Relaxed structures: MgNiO3

Films of MgNiO3 with (0001) faces were cut to different thicknesses. Each has the bulk's composition, and bare surfaces. Indices refer to the conventional cell of the ordered crystal (R-3). The in-plane lattice was held at the bulk's, and all atoms relaxed.

MgNiO3 (R-3), relaxed in r2SCAN+rVV10:
{"group": "R-3", "cell": {"a": 4.867, "c": 13.469}, "sites": [["Mg", "6c", 0, 0, 0.1394], ["Ni", "6c", 0, 0, 0.3398], ["O", "18f", 0.0179, 0.6404, 0.9229]]}

The (0001) surface of MgNiO3 (R-3), 4.5 Å film, relaxed in HSE06:
10
Lattice="4.855 0 0 -2.4275 4.2045 0 0 0 16.732" pbc="T T F"
Mg 2.427 1.402 6.87
O 0.599 1.402 7.328
O -1.513 2.985 7.328
O 0.914 4.023 7.328
Ni 0 0 8.366
Ni 0 2.803 8.366
O -0.599 1.402 9.404
O 1.513 2.985 9.404
O -0.914 4.023 9.404
Mg 2.427 1.402 9.862

The (0001) surface of MgNiO3 (R-3), 4.5 Å film, relaxed in PBEsol:
10
Lattice="4.8921 0 0 -2.4461 4.2367 0 0 0 16.732" pbc="T T F"
Mg 2.446 1.412 6.884
O 0.594 1.412 7.316
O -1.52 3.016 7.316
O 0.926 4.045 7.316
Ni 0 0 8.366
Ni 0 2.824 8.366
O -0.594 1.412 9.416
O 1.52 3.016 9.416
O -0.926 4.045 9.416
Mg 2.446 1.412 9.849

The (0001) surface of MgNiO3 (R-3), 4.5 Å film, relaxed in r2SCAN:
10
Lattice="4.879 0 0 -2.4395 4.2254 0 0 0 16.732" pbc="T T F"
Mg 2.44 1.408 6.863
O 0.603 1.408 7.318
O -1.521 2.999 7.318
O 0.918 4.043 7.318
Ni 0 0 8.366
Ni 0 2.817 8.366
O -0.603 1.408 9.414
O 1.521 2.999 9.414
O -0.918 4.043 9.414
Mg 2.44 1.408 9.869

The (0001) surface of MgNiO3 (R-3), 4.5 Å film, relaxed in r2SCAN+rVV10:
10
Lattice="4.8682 0 0 -2.4341 4.2159 0 0 0 16.732" pbc="T T F"
Mg 2.434 1.405 6.859
O 0.601 1.405 7.318
O -1.517 2.993 7.318
O 0.917 4.033 7.318
Ni 0 0 8.366
Ni 0 2.811 8.366
O -0.601 1.405 9.414
O 1.517 2.993 9.414
O -0.917 4.033 9.414
Mg 2.434 1.405 9.873

The (0001) surface of MgNiO3 (R-3), 9.0 Å film, relaxed in HSE06:
20
Lattice="4.855 0 0 -2.4275 4.2045 0 0 0 21.2237" pbc="T T F"
O 0.528 1.37 7.258
O -1.505 3.062 7.258
O 0.977 3.977 7.258
Mg 2.427 1.402 7.626
Ni 0 2.803 8.226
Ni 0 0 8.33
O -0.793 1.467 9.288
O 1.553 2.784 9.288
O -0.76 4.158 9.288
Mg 2.427 1.402 10.46
Mg 0 2.803 10.763
O 3.188 0.047 11.935
O 0.874 1.42 11.935
O 3.22 2.737 11.935
Ni 0 0 12.894
Ni 2.427 1.402 12.998
Mg 0 2.803 13.597
O 1.45 0.227 13.965
O 3.933 1.142 13.965
O 1.899 2.835 13.965

The (0001) surface of MgNiO3 (R-3), 9.0 Å film, relaxed in PBEsol:
20
Lattice="4.8921 0 0 -2.4461 4.2367 0 0 0 21.2237" pbc="T T F"
O 0.53 1.379 7.243
O -1.517 3.088 7.243
O 0.987 4.007 7.243
Mg 2.446 1.412 7.667
Ni 0 2.824 8.215
Ni 0 0 8.335
O -0.812 1.478 9.287
O 1.572 2.794 9.287
O -0.76 4.201 9.287
Mg 2.446 1.412 10.484
Mg 0 2.824 10.74
O 3.206 0.035 11.937
O 0.874 1.442 11.937
O 3.258 2.759 11.937
Ni 0 0 12.889
Ni 2.446 1.412 13.009
Mg 0 2.824 13.556
O 1.459 0.23 13.98
O 3.963 1.149 13.98
O 1.916 2.858 13.98

The (0001) surface of MgNiO3 (R-3), 9.0 Å film, relaxed in r2SCAN:
20
Lattice="4.879 0 0 -2.4395 4.2254 0 0 0 21.2237" pbc="T T F"
O 0.537 1.377 7.246
O -1.516 3.072 7.246
O 0.978 4.002 7.246
Mg 2.44 1.408 7.668
Ni 0 2.817 8.216
Ni 0 0 8.329
O -0.809 1.475 9.291
O 1.567 2.788 9.291
O -0.758 4.188 9.291
Mg 2.44 1.408 10.48
Mg 0 2.817 10.743
O 3.197 0.037 11.932
O 0.873 1.438 11.932
O 3.248 2.75 11.932
Ni 0 0 12.895
Ni 2.44 1.408 13.008
Mg 0 2.817 13.556
O 1.461 0.223 13.978
O 3.955 1.154 13.978
O 1.902 2.848 13.978

The (0001) surface of MgNiO3 (R-3), 9.0 Å film, relaxed in r2SCAN+rVV10:
20
Lattice="4.8682 0 0 -2.4341 4.2159 0 0 0 21.2237" pbc="T T F"
O 0.535 1.373 7.249
O -1.512 3.066 7.249
O 0.977 3.993 7.249
Mg 2.434 1.405 7.677
Ni 0 2.811 8.22
Ni 0 0 8.334
O -0.808 1.47 9.295
O 1.565 2.781 9.295
O -0.757 4.18 9.295
Mg 2.434 1.405 10.483
Mg 0 2.811 10.74
O 3.191 0.036 11.928
O 0.869 1.435 11.928
O 3.242 2.746 11.928
Ni 0 0 12.889
Ni 2.434 1.405 13.004
Mg 0 2.811 13.547
O 1.457 0.223 13.975
O 3.946 1.15 13.975
O 1.899 2.842 13.975

The (0001) surface of MgNiO3 (R-3), 13.5 Å film, relaxed in HSE06:
30
Lattice="4.855 0 0 -2.4275 4.2045 0 0 0 25.7154" pbc="T T F"
O 0.523 1.374 7.249
O -1.499 3.065 7.249
O 0.976 3.97 7.249
Mg 2.427 1.402 7.34
Ni 0 2.803 8.24
Ni 0 0 8.328
O -0.74 1.467 9.296
O 1.527 2.831 9.296
O -0.788 4.112 9.296
Mg 2.427 1.402 10.316
Mg 0 2.803 10.902
O 3.254 0.178 11.83
O 0.955 1.297 11.83
O 3.073 2.729 11.83
Ni 0 0 12.773
Ni 2.427 1.402 12.943
O 1.473 0.105 13.886
O 4.028 1.223 13.886
O 1.782 2.877 13.886
Mg 0 2.803 14.814
Mg 0 0 15.4
O 0.788 1.494 16.419
O -1.527 2.775 16.419
O 0.74 4.139 16.419
Ni 2.427 1.402 17.388
Ni 0 2.803 17.476
Mg 0 0 18.376
O 1.905 0.028 18.466
O 3.878 1.636 18.466
O 1.499 2.541 18.466

The (0001) surface of MgNiO3 (R-3), 13.5 Å film, relaxed in PBEsol:
30
Lattice="4.8921 0 0 -2.4461 4.2367 0 0 0 25.7154" pbc="T T F"
O 0.524 1.383 7.234
O -1.511 3.091 7.234
O 0.986 3.999 7.234
Mg 2.446 1.412 7.512
Ni 0 2.824 8.225
Ni 0 0 8.328
O -0.774 1.48 9.286
O 1.551 2.826 9.286
O -0.777 4.167 9.286
Mg 2.446 1.412 10.354
Mg 0 2.824 10.887
O 3.28 0.174 11.822
O 0.957 1.309 11.822
O 3.102 2.753 11.822
Ni 0 0 12.758
Ni 2.446 1.412 12.957
O 1.489 0.103 13.893
O 4.058 1.238 13.893
O 1.791 2.896 13.893
Mg 0 2.824 14.829
Mg 0 0 15.361
O 0.777 1.482 16.429
O -1.551 2.823 16.429
O 0.774 4.169 16.429
Ni 2.446 1.412 17.388
Ni 0 2.824 17.49
Mg 0 0 18.203
O 1.922 0.029 18.481
O 3.906 1.649 18.481
O 1.511 2.558 18.481

The (0001) surface of MgNiO3 (R-3), 13.5 Å film, relaxed in r2SCAN:
30
Lattice="4.879 0 0 -2.4395 4.2254 0 0 0 25.7154" pbc="T T F"
O 0.529 1.38 7.233
O -1.509 3.077 7.233
O 0.98 3.994 7.233
Mg 2.44 1.408 7.493
Ni 0 2.817 8.222
Ni 0 0 8.319
O -0.773 1.477 9.287
O 1.547 2.818 9.287
O -0.774 4.156 9.287
Mg 2.44 1.408 10.348
Mg 0 2.817 10.877
O 3.269 0.17 11.82
O 0.953 1.309 11.82
O 3.097 2.746 11.82
Ni 0 0 12.763
Ni 2.44 1.408 12.952
O 1.487 0.099 13.895
O 4.05 1.238 13.895
O 1.782 2.888 13.895
Mg 0 2.817 14.839
Mg 0 0 15.367
O 0.774 1.478 16.429
O -1.547 2.816 16.429
O 0.773 4.157 16.429
Ni 2.44 1.408 17.396
Ni 0 2.817 17.493
Mg 0 0 18.222
O 1.91 0.028 18.483
O 3.899 1.64 18.483
O 1.509 2.557 18.483

The (0001) surface of MgNiO3 (R-3), 13.5 Å film, relaxed in r2SCAN+rVV10:
30
Lattice="4.8682 0 0 -2.4341 4.2159 0 0 0 25.7154" pbc="T T F"
O 0.527 1.377 7.243
O -1.505 3.071 7.243
O 0.978 3.984 7.243
Mg 2.434 1.405 7.509
Ni 0 2.811 8.233
Ni 0 0 8.332
O -0.771 1.473 9.298
O 1.544 2.812 9.298
O -0.773 4.148 9.298
Mg 2.434 1.405 10.358
Mg 0 2.811 10.879
O 3.262 0.168 11.822
O 0.949 1.307 11.822
O 3.092 2.74 11.822
Ni 0 0 12.762
Ni 2.434 1.405 12.953
O 1.485 0.098 13.894
O 4.041 1.237 13.894
O 1.776 2.881 13.894
Mg 0 2.811 14.836
Mg 0 0 15.358
O 0.773 1.474 16.417
O -1.544 2.81 16.417
O 0.771 4.149 16.417
Ni 2.434 1.405 17.384
Ni 0 2.811 17.482
Mg 0 0 18.207
O 1.907 0.028 18.472
O 3.89 1.637 18.472
O 1.505 2.55 18.472

The (0001) surface of MgNiO3 (R-3), 18.0 Å film, relaxed in PBEsol:
40
Lattice="4.8921 0 0 -2.4461 4.2367 0 0 0 30.2072" pbc="T T F"
O 0.525 1.382 7.238
O -1.511 3.091 7.238
O 0.986 4 7.238
Mg 2.446 1.412 7.533
Ni 0 2.824 8.227
Ni 0 0 8.331
O -0.778 1.48 9.288
O 1.554 2.823 9.288
O -0.775 4.171 9.288
Mg 2.446 1.412 10.368
Mg 0 2.824 10.875
O 3.271 0.161 11.834
O 0.95 1.323 11.834
O 3.117 2.752 11.834
Ni 0 0 12.773
Ni 2.446 1.412 12.962
O 1.466 0.132 13.907
O 4.044 1.204 13.907
O 1.827 2.901 13.907
Mg 0 2.824 14.698
Mg 0 0 15.51
O 0.848 1.621 16.3
O -1.466 2.692 16.3
O 0.619 4.16 16.3
Ni 2.446 1.412 17.245
Ni 0 2.824 17.434
O 1.775 0.072 18.373
O 3.942 1.501 18.373
O 1.621 2.663 18.373
Mg 0 0 19.332
Mg 2.446 1.412 19.839
O 3.338 0.002 20.919
O 0.778 1.345 20.919
O 3.221 2.89 20.919
Ni 0 2.824 21.877
Ni 0 0 21.981
Mg 2.446 1.412 22.674
O -0.525 1.442 22.969
O 1.46 3.061 22.969
O -0.935 3.97 22.969

The (0001) surface of MgNiO3 (R-3), 18.0 Å film, relaxed in r2SCAN:
40
Lattice="4.879 0 0 -2.4395 4.2254 0 0 0 30.2072" pbc="T T F"
O 0.53 1.38 7.228
O -1.509 3.076 7.228
O 0.979 3.994 7.228
Mg 2.44 1.408 7.507
Ni 0 2.817 8.216
Ni 0 0 8.314
O -0.776 1.477 9.281
O 1.549 2.815 9.281
O -0.772 4.159 9.281
Mg 2.44 1.408 10.353
Mg 0 2.817 10.86
O 3.261 0.16 11.823
O 0.947 1.321 11.823
O 3.11 2.744 11.823
Ni 0 0 12.769
Ni 2.44 1.408 12.949
O 1.467 0.123 13.9
O 4.039 1.209 13.9
O 1.813 2.893 13.9
Mg 0 2.817 14.714
Mg 0 0 15.494
O 0.84 1.608 16.307
O -1.467 2.694 16.307
O 0.627 4.149 16.307
Ni 2.44 1.408 17.258
Ni 0 2.817 17.438
O 1.769 0.072 18.385
O 3.932 1.496 18.385
O 1.618 2.657 18.385
Mg 0 0 19.347
Mg 2.44 1.408 19.854
O 3.33 0.002 20.926
O 0.776 1.34 20.926
O 3.212 2.883 20.926
Ni 0 2.817 21.893
Ni 0 0 21.992
Mg 2.44 1.408 22.7
O -0.53 1.437 22.979
O 1.46 3.048 22.979
O -0.93 3.966 22.979

The (0001) surface of MgNiO3 (R-3), 18.0 Å film, relaxed in r2SCAN+rVV10:
40
Lattice="4.8682 0 0 -2.4341 4.2159 0 0 0 30.2072" pbc="T T F"
O 0.528 1.377 7.246
O -1.505 3.071 7.246
O 0.978 3.984 7.246
Mg 2.434 1.405 7.522
Ni 0 2.811 8.235
Ni 0 0 8.335
O -0.774 1.472 9.3
O 1.546 2.81 9.3
O -0.772 4.15 9.3
Mg 2.434 1.405 10.369
Mg 0 2.811 10.872
O 3.254 0.158 11.831
O 0.944 1.319 11.831
O 3.104 2.739 11.831
Ni 0 0 12.775
Ni 2.434 1.405 12.957
O 1.465 0.123 13.906
O 4.029 1.207 13.906
O 1.808 2.886 13.906
Mg 0 2.811 14.716
Mg 0 0 15.491
O 0.839 1.604 16.301
O -1.465 2.688 16.301
O 0.626 4.141 16.301
Ni 2.434 1.405 17.25
Ni 0 2.811 17.432
O 1.764 0.071 18.376
O 3.925 1.492 18.376
O 1.614 2.653 18.376
Mg 0 0 19.336
Mg 2.434 1.405 19.838
O 3.322 0.001 20.907
O 0.774 1.338 20.907
O 3.206 2.877 20.907
Ni 0 2.811 21.873
Ni 0 0 21.972
Mg 2.434 1.405 22.686
O -0.528 1.434 22.961
O 1.456 3.042 22.961
O -0.929 3.956 22.961
